Relaxed structures from a DFT study of rutile TiO2 with 1 Sn for Ti in 8 formula units; (110) film clamped to the lattice of IrO2

They can include metastable forms, forms that only their symmetry keeps from distorting, and reference structures, such as a clean host or a free molecule. Many lattices were held, and may come from another functional. Learned potentials proposed many of the starting structures, and made any amorphous part.

A crystal, started in the rutile structure (16 O, 1 Sn and 7 Ti atoms), loosely relaxed in PBEsol while clamped as a (110) film:
24
Lattice="4.5304 4.5307 0.0016 4.483 -4.483 -0.0019 -4.5053 -0.0252 -6.3086" pbc="T T T"
O 1.348 1.356 -6.275
O -1.363 -1.356 -6.25
Ti 4.503 0.026 -6.162
Ti 0.033 0.054 -6.174
Ti 2.326 -2.141 -4.813
O 3.618 0.903 -4.777
O 0.895 3.626 -4.776
O 0.876 -0.866 -4.732
O -0.876 0.887 -4.73
Ti 2.357 2.365 -4.678
O 1.32 -3.153 -3.262
O 3.147 -1.325 -3.269
O 1.39 1.397 -3.165
O 3.149 3.157 -3.184
Ti -0.003 0.006 -3.084
Ti 4.539 0.069 -3.027
O 3.65 -3.638 -1.606
Sn 2.238 -2.236 -1.599
O 5.378 -0.851 -1.601
O 0.835 -0.823 -1.603
O 3.624 0.904 -1.596
Ti 2.153 2.169 -1.582
O 1.38 1.391 -0.033
O 3.139 3.15 -0.028

A crystal, started in the rutile structure (16 O, 1 Sn and 7 Ti atoms), relaxed in PBEsol while clamped as a (110) film:
24
Lattice="4.5359 4.5356 -0.0164 4.483 -4.483 -0.0019 -4.5081 -0.0277 -6.2996" pbc="T T T"
O -1.336 -1.354 -6.288
O 1.375 1.355 -6.266
Ti -0.071 0.002 -6.194
Ti 4.546 0.038 -6.203
Ti 2.331 -2.114 -4.817
O 0.88 -0.875 -4.755
O 3.647 0.901 -4.806
O 0.922 3.627 -4.807
O -0.877 0.876 -4.743
Ti 2.186 2.169 -4.693
O 1.335 -3.147 -3.275
O 3.163 -1.322 -3.288
O 1.398 1.371 -3.184
O 3.154 3.126 -3.221
Ti -0.078 -0.101 -3.107
Ti 4.556 0.087 -3.066
O 5.407 -0.85 -1.652
O 3.653 -3.661 -1.624
Sn 2.255 -2.248 -1.608
O 0.838 -0.847 -1.613
O 3.656 0.906 -1.616
Ti 2.186 2.211 -1.589
O 1.398 1.391 -0.07
O 3.155 3.149 -0.055

A crystal, started in the rutile structure (16 O, 1 Sn and 7 Ti atoms), relaxed in r2SCAN+rVV10 while clamped as a (110) film:
24
Lattice="4.5255 4.5256 -0.0106 4.4791 -4.4791 -0.0005 -4.502 -0.0236 -6.3156" pbc="T T T"
O -1.344 -1.352 -6.301
O 1.366 1.358 -6.283
Ti -0.035 -0.026 -6.217
Ti 4.528 0.041 -6.224
Ti 2.331 -2.146 -4.826
O 0.878 -0.88 -4.76
O -0.875 0.872 -4.759
O 3.635 0.904 -4.806
O 0.912 3.627 -4.807
Ti 2.191 2.184 -4.711
O 1.338 -3.146 -3.269
O 3.156 -1.328 -3.285
O 1.385 1.377 -3.192
O 3.14 3.132 -3.212
Ti -0.071 -0.079 -3.115
Ti 4.548 0.067 -3.08
O 3.644 -3.648 -1.619
Sn 2.246 -2.241 -1.612
O 0.838 -0.843 -1.617
O 5.39 -0.848 -1.63
O 3.639 0.903 -1.625
Ti 2.202 2.203 -1.6
O 1.392 1.387 -0.065
O 3.149 3.144 -0.045

A crystal, started in the rutile structure (16 O, 1 Sn and 7 Ti atoms), relaxed in LDA while clamped as a (110) film:
24
Lattice="4.4874 4.4872 -0.0119 4.4393 -4.4393 -0.0005 -4.463 -0.0243 -6.2728" pbc="T T T"
O -1.331 -1.343 -6.246
Ti -0.06 0.006 -6.186
Ti 4.492 0.037 -6.184
O 1.355 1.341 -6.235
Ti 2.294 -2.116 -4.802
O 3.605 0.89 -4.774
O 0.904 3.591 -4.772
O 0.869 -0.866 -4.727
O -0.867 0.868 -4.716
Ti 2.176 2.163 -4.669
O 1.323 -3.117 -3.264
O 3.13 -1.312 -3.269
O 1.377 1.357 -3.164
O 3.115 3.095 -3.191
Ti -0.058 -0.081 -3.109
Ti 4.504 0.065 -3.066
O 3.621 -3.624 -1.609
Sn 2.231 -2.226 -1.6
O 0.83 -0.834 -1.603
O 5.344 -0.841 -1.624
O 3.614 0.891 -1.603
Ti 2.179 2.196 -1.587
O 1.383 1.375 -0.059
O 3.123 3.116 -0.058
